Relaxed structures: Fm-3m Al(111) on Fm-3m CdO(100)

5 cells of Al(111) on 3 of CdO(100), with [1-21] along [001]; the film is strained by +0.4% and −3.4% in the plane and +1.5% along its normal. The learned potential PET-MAD placed the film on the substrate, for up to three pairs of terminations. DFT then relaxed up to 6 Å on each side of the interface, with the rest of the substrate held and the rest of the film rigid, and the same atoms of each slab alone.

The strained slab of Fm-3m Al(111) alone (Al30), relaxed in r2SCAN+rVV10:
30
Lattice="3.3274 3.3274 0 -6.6548 3.3274 0 0 0 25.6" pbc="T T F"
Al -1.692 1.574 6.943
Al 0.97 2.24 6.943
Al -3.689 3.571 6.943
Al -1.027 4.236 6.943
Al -3.023 6.232 6.943
Al -3.259 2.053 9.258
Al -0.597 2.719 9.258
Al 2.065 3.384 9.258
Al -5.255 4.05 9.258
Al -2.594 4.715 9.258
Al -0.148 1.189 11.633
Al -4.807 2.52 11.633
Al -2.145 3.185 11.633
Al 0.517 3.851 11.633
Al -4.141 5.182 11.633
Al -1.701 1.632 13.964
Al 0.961 2.298 13.964
Al -3.697 3.629 13.964
Al -1.036 4.294 13.964
Al -3.032 6.291 13.964
Al -3.232 2.092 16.289
Al -0.57 2.758 16.289
Al 2.092 3.423 16.289
Al -5.229 4.089 16.289
Al -2.567 4.754 16.289
Al -0.121 1.221 18.632
Al -4.779 2.552 18.632
Al -2.117 3.217 18.632
Al 0.545 3.883 18.632
Al -4.114 5.214 18.632
